Relaxed surfaces of MnCuAs (P4/nmm)

Miller indices refer to the conventional cell with roughly a = 3.7 Å, c = 6.4 Å. A slab's termination, or an adsorbate's site, needn't be the most stable one. Unless it was free, the lattice is the bulk crystal's, which may come from another functional.

A (111) slab (10 As, 10 Cu and 10 Mn atoms), relaxed in r2SCAN:
30
Lattice="5.3791 0 0 2.6896 6.8188 0 0 0 25.3404" pbc="T T F"
As 2.69 6.584 7.133
Mn 2.69 0.169 7.486
Cu 4.054 4.637 7.838
Cu 6.704 4.637 7.838
Mn 5.379 2.111 8.082
As 2.69 2.639 8.11
As 5.379 5.604 9.726
Mn 2.69 6.122 9.768
Cu 1.408 3.562 10.204
Cu 3.971 3.562 10.204
Mn 2.69 1.159 10.528
As 5.379 1.602 10.769
As 2.69 4.611 12.101
Mn 5.379 5.031 12.33
Cu 1.343 2.575 12.67
Cu 4.036 2.575 12.67
Mn 5.379 0.12 13.011
As 2.69 0.539 13.239
As 5.379 3.549 14.571
Mn 2.69 3.992 14.813
Cu 1.408 1.588 15.137
Cu 3.971 1.588 15.137
Mn 5.379 5.847 15.572
As 2.69 6.366 15.615
As 2.69 2.512 17.231
Mn 5.379 3.04 17.259
Cu 1.325 0.514 17.503
Cu 4.054 0.514 17.503
Mn 2.69 4.983 17.854
As 5.379 5.386 18.208

A (001) slab (4 As, 4 Cu and 4 Mn atoms), relaxed in r2SCAN:
12
Lattice="3.8036 0 0 0 3.8036 0 0 0 24.8005" pbc="T T F"
Mn 0.951 0.951 7.378
As 2.853 2.853 7.463
Cu 2.853 0.951 9.292
Cu 0.951 2.853 9.292
As 0.951 0.951 10.904
Mn 2.853 2.853 11.383
Mn 0.951 0.951 13.417
As 2.853 2.853 13.896
Cu 2.853 0.951 15.508
Cu 0.951 2.853 15.508
As 0.951 0.951 17.338
Mn 2.853 2.853 17.424
